Relaxed crystal structures

Al2ZrN3 (P63mc), relaxed in r2SCAN:
{"group": "P6_3mc", "cell": {"a": 3.149, "c": 15.763}, "sites": [["Al", "2b", "1/3", "2/3", 0], ["Al", "2b", "1/3", "2/3", 0.3416], ["Zr", "2a", 0, 0, 0.1527], ["N", "2b", "1/3", "2/3", 0.2256], ["N", "2b", "1/3", "2/3", 0.5463], ["N", "2b", "1/3", "2/3", 0.8834]]}

Al2ZrN3 (R3m), relaxed in r2SCAN:
{"group": "R3m", "cell": {"a": 3.151, "c": 46.686}, "sites": [["N", "3a", 0, 0, 0], ["Al", "3a", 0, 0, 0.0399], ["N", "3a", 0, 0, 0.3864], ["Al", "3a", 0, 0, 0.4265], ["N", "3a", 0, 0, 0.1065], ["Al", "3a", 0, 0, 0.1466], ["N", "3a", 0, 0, 0.4931], ["Al", "3a", 0, 0, 0.5331], ["N", "3a", 0, 0, 0.2136], ["Zr", "3a", 0, 0, 0.9174], ["N", "3a", 0, 0, 0.2804], ["Zr", "3a", 0, 0, 0.6428]]}

Al2ZrN3 (Immm), relaxed in r2SCAN:
{"group": "Immm", "cell": {"a": 2.927, "b": 9.194, "c": 4.377}, "sites": [["Zr", "2a", 0, 0, 0], ["Al", "4g", 0, 0.3293, 0], ["N", "2c", 0.5, 0.5, 0], ["N", "4h", 0, 0.3107, 0.5]]}

Al2ZrN3 (Cmc21), relaxed in r2SCAN:
{"group": "Cmc2_1", "cell": {"a": 10.052, "b": 5.75, "c": 4.844}, "sites": [["Al", "8b", 0.1725, 0.3417, 0], ["Zr", "4a", 0, 0.8311, -0.0523], ["N", "8b", 0.1866, 0.3482, 0.3874], ["N", "4a", 0, 0.7858, 0.4346]]}

Al2ZrN3 (P63mc), relaxed in r2SCAN:
{"group": "P6_3mc", "cell": {"a": 3.154, "c": 31.073}, "sites": [["N", "2b", "1/3", "2/3", 0], ["Al", "2b", "1/3", "2/3", 0.0598], ["N", "2a", 0, 0, 0.0796], ["Al", "2a", 0, 0, 0.1398], ["N", "2b", "1/3", "2/3", 0.1597], ["Al", "2b", "1/3", "2/3", 0.22], ["N", "2a", 0, 0, 0.2397], ["Al", "2a", 0, 0, 0.2998], ["N", "2b", "1/3", "2/3", 0.3205], ["Zr", "2b", "1/3", "2/3", 0.8763], ["N", "2b", "1/3", "2/3", 0.4209], ["Zr", "2a", 0, 0, 0.4646]]}

Al2ZrN3 (P3m1), relaxed in r2SCAN:
{"group": "P3m1", "cell": {"a": 3.151, "c": 99.938}, "sites": [["N", "1b", "1/3", "2/3", 0], ["N", "1b", "1/3", "2/3", 0.0494], ["N", "1b", "1/3", "2/3", 0.0989], ["N", "1b", "1/3", "2/3", 0.1484], ["N", "1b", "1/3", "2/3", 0.1979], ["N", "1b", "1/3", "2/3", 0.2474], ["N", "1b", "1/3", "2/3", 0.297], ["N", "1b", "1/3", "2/3", 0.3465], ["N", "1b", "1/3", "2/3", 0.396], ["N", "1b", "1/3", "2/3", 0.4455], ["N", "1b", "1/3", "2/3", 0.495], ["N", "1b", "1/3", "2/3", 0.5445], ["N", "1b", "1/3", "2/3", 0.594], ["N", "1b", "1/3", "2/3", 0.6436], ["N", "1c", "2/3", "1/3", 0.0247], ["N", "1c", "2/3", "1/3", 0.0742], ["N", "1c", "2/3", "1/3", 0.1237], ["N", "1c", "2/3", "1/3", 0.1732], ["N", "1c", "2/3", "1/3", 0.2227], ["N", "1c", "2/3", "1/3", 0.2722], ["N", "1c", "2/3", "1/3", 0.3217], ["N", "1c", "2/3", "1/3", 0.3712], ["N", "1c", "2/3", "1/3", 0.4207], ["N", "1c", "2/3", "1/3", 0.4702], ["N", "1c", "2/3", "1/3", 0.5197], ["N", "1c", "2/3", "1/3", 0.5692], ["N", "1c", "2/3", "1/3", 0.6187], ["Al", "1b", "1/3", "2/3", 0.019], ["Al", "1b", "1/3", "2/3", 0.0684], ["Al", "1b", "1/3", "2/3", 0.1179], ["Al", "1b", "1/3", "2/3", 0.1674], ["Al", "1b", "1/3", "2/3", 0.2169], ["Al", "1b", "1/3", "2/3", 0.2664], ["Al", "1b", "1/3", "2/3", 0.3159], ["Al", "1b", "1/3", "2/3", 0.3654], ["Al", "1b", "1/3", "2/3", 0.4149], ["Al", "1b", "1/3", "2/3", 0.4644], ["Al", "1b", "1/3", "2/3", 0.5139], ["Al", "1b", "1/3", "2/3", 0.5635], ["Al", "1b", "1/3", "2/3", 0.613], ["Al", "1c", "2/3", "1/3", 0.0437], ["Al", "1c", "2/3", "1/3", 0.0932], ["Al", "1c", "2/3", "1/3", 0.1427], ["Al", "1c", "2/3", "1/3", 0.1922], ["Al", "1c", "2/3", "1/3", 0.2417], ["Al", "1c", "2/3", "1/3", 0.2912], ["Al", "1c", "2/3", "1/3", 0.3407], ["Al", "1c", "2/3", "1/3", 0.3902], ["Al", "1c", "2/3", "1/3", 0.4397], ["Al", "1c", "2/3", "1/3", 0.4892], ["Al", "1c", "2/3", "1/3", 0.5387], ["Al", "1c", "2/3", "1/3", 0.5882], ["Al", "1c", "2/3", "1/3", 0.6376], ["Zr", "1a", 0, 0, 0.6612], ["N", "1b", "1/3", "2/3", 0.6749], ["Zr", "1c", "2/3", "1/3", 0.6886], ["N", "1a", 0, 0, 0.7013], ["Zr", "1b", "1/3", "2/3", 0.7156], ["N", "1a", 0, 0, 0.7297], ["Zr", "1c", "2/3", "1/3", 0.7431], ["N", "1b", "1/3", "2/3", 0.7567], ["Zr", "1a", 0, 0, 0.7702], ["N", "1c", "2/3", "1/3", 0.7834], ["Zr", "1b", "1/3", "2/3", 0.7975], ["N", "1c", "2/3", "1/3", 0.8118], ["Zr", "1a", 0, 0, 0.8249], ["N", "1b", "1/3", "2/3", 0.838], ["Zr", "1c", "2/3", "1/3", 0.8523], ["N", "1b", "1/3", "2/3", 0.8663], ["Zr", "1a", 0, 0, 0.8796], ["N", "1c", "2/3", "1/3", 0.8931], ["Zr", "1b", "1/3", "2/3", 0.9067], ["N", "1a", 0, 0, 0.9201], ["Zr", "1c", "2/3", "1/3", 0.9341], ["N", "1a", 0, 0, 0.9482], ["Zr", "1b", "1/3", "2/3", 0.9613], ["N", "1c", "2/3", "1/3", 0.975], ["Zr", "1a", 0, 0, 0.9891]]}

Al2ZrN3 (P3m1), relaxed in r2SCAN:
{"group": "P3m1", "cell": {"a": 3.151, "c": 92.305}, "sites": [["N", "1b", "1/3", "2/3", 0], ["N", "1b", "1/3", "2/3", 0.0535], ["N", "1b", "1/3", "2/3", 0.1071], ["N", "1b", "1/3", "2/3", 0.1607], ["N", "1b", "1/3", "2/3", 0.2143], ["N", "1b", "1/3", "2/3", 0.268], ["N", "1b", "1/3", "2/3", 0.3216], ["N", "1b", "1/3", "2/3", 0.3752], ["N", "1b", "1/3", "2/3", 0.4288], ["N", "1b", "1/3", "2/3", 0.4824], ["N", "1b", "1/3", "2/3", 0.5361], ["N", "1b", "1/3", "2/3", 0.5897], ["N", "1b", "1/3", "2/3", 0.6435], ["N", "1c", "2/3", "1/3", 0.0266], ["N", "1c", "2/3", "1/3", 0.0803], ["N", "1c", "2/3", "1/3", 0.1339], ["N", "1c", "2/3", "1/3", 0.1875], ["N", "1c", "2/3", "1/3", 0.2411], ["N", "1c", "2/3", "1/3", 0.2948], ["N", "1c", "2/3", "1/3", 0.3484], ["N", "1c", "2/3", "1/3", 0.402], ["N", "1c", "2/3", "1/3", 0.4556], ["N", "1c", "2/3", "1/3", 0.5093], ["N", "1c", "2/3", "1/3", 0.5629], ["N", "1c", "2/3", "1/3", 0.6165], ["Al", "1b", "1/3", "2/3", 0.0204], ["Al", "1b", "1/3", "2/3", 0.074], ["Al", "1b", "1/3", "2/3", 0.1276], ["Al", "1b", "1/3", "2/3", 0.1812], ["Al", "1b", "1/3", "2/3", 0.2349], ["Al", "1b", "1/3", "2/3", 0.2885], ["Al", "1b", "1/3", "2/3", 0.3421], ["Al", "1b", "1/3", "2/3", 0.3957], ["Al", "1b", "1/3", "2/3", 0.4494], ["Al", "1b", "1/3", "2/3", 0.503], ["Al", "1b", "1/3", "2/3", 0.5566], ["Al", "1b", "1/3", "2/3", 0.6102], ["Al", "1c", "2/3", "1/3", 0.0472], ["Al", "1c", "2/3", "1/3", 0.1008], ["Al", "1c", "2/3", "1/3", 0.1544], ["Al", "1c", "2/3", "1/3", 0.2081], ["Al", "1c", "2/3", "1/3", 0.2617], ["Al", "1c", "2/3", "1/3", 0.3153], ["Al", "1c", "2/3", "1/3", 0.3689], ["Al", "1c", "2/3", "1/3", 0.4226], ["Al", "1c", "2/3", "1/3", 0.4762], ["Al", "1c", "2/3", "1/3", 0.5298], ["Al", "1c", "2/3", "1/3", 0.5834], ["Al", "1c", "2/3", "1/3", 0.6369], ["Zr", "1a", 0, 0, 0.6624], ["N", "1b", "1/3", "2/3", 0.6774], ["Zr", "1c", "2/3", "1/3", 0.6921], ["N", "1a", 0, 0, 0.7059], ["Zr", "1b", "1/3", "2/3", 0.7213], ["N", "1a", 0, 0, 0.7368], ["Zr", "1c", "2/3", "1/3", 0.7512], ["N", "1b", "1/3", "2/3", 0.7651], ["Zr", "1a", 0, 0, 0.7806], ["N", "1b", "1/3", "2/3", 0.7961], ["Zr", "1c", "2/3", "1/3", 0.8103], ["N", "1a", 0, 0, 0.8243], ["Zr", "1b", "1/3", "2/3", 0.8398], ["N", "1a", 0, 0, 0.8553], ["Zr", "1c", "2/3", "1/3", 0.8694], ["N", "1b", "1/3", "2/3", 0.8835], ["Zr", "1a", 0, 0, 0.8989], ["N", "1b", "1/3", "2/3", 0.9145], ["Zr", "1c", "2/3", "1/3", 0.9288], ["N", "1a", 0, 0, 0.9426], ["Zr", "1b", "1/3", "2/3", 0.958], ["N", "1a", 0, 0, 0.9734], ["Zr", "1c", "2/3", "1/3", 0.9884]]}

ZrN (P63/mmc), no spin, relaxed in r2SCAN:
{"group": "P6_3/mmc", "cell": {"a": 3.768, "c": 4.593}, "sites": [["Zr", "2c", "1/3", "2/3", 0.25], ["N", "2d", "1/3", "2/3", 0.75]]}

Al2ZrN3 (R3m), relaxed in r2SCAN:
{"group": "R3m", "cell": {"a": 3.15, "c": 92.888}, "sites": [["Al", "3a", 0, 0, 0], ["Al", "3a", 0, 0, 0.0537], ["Al", "3a", 0, 0, 0.1073], ["Al", "3a", 0, 0, 0.1607], ["Al", "3a", 0, 0, 0.4138], ["Al", "3a", 0, 0, 0.4674], ["Al", "3a", 0, 0, 0.64], ["Al", "3a", 0, 0, 0.6934], ["Zr", "3a", 0, 0, 0.2157], ["Zr", "3a", 0, 0, 0.2746], ["Zr", "3a", 0, 0, 0.5779], ["Zr", "3a", 0, 0, 0.8528], ["N", "3a", 0, 0, 0.0334], ["N", "3a", 0, 0, 0.087], ["N", "3a", 0, 0, 0.1405], ["N", "3a", 0, 0, 0.3936], ["N", "3a", 0, 0, 0.4471], ["N", "3a", 0, 0, 0.5008], ["N", "3a", 0, 0, 0.5344], ["N", "3a", 0, 0, 0.6198], ["N", "3a", 0, 0, 0.6732], ["N", "3a", 0, 0, 0.8958], ["N", "3a", 0, 0, 0.9266], ["N", "3a", 0, 0, 0.9798]]}
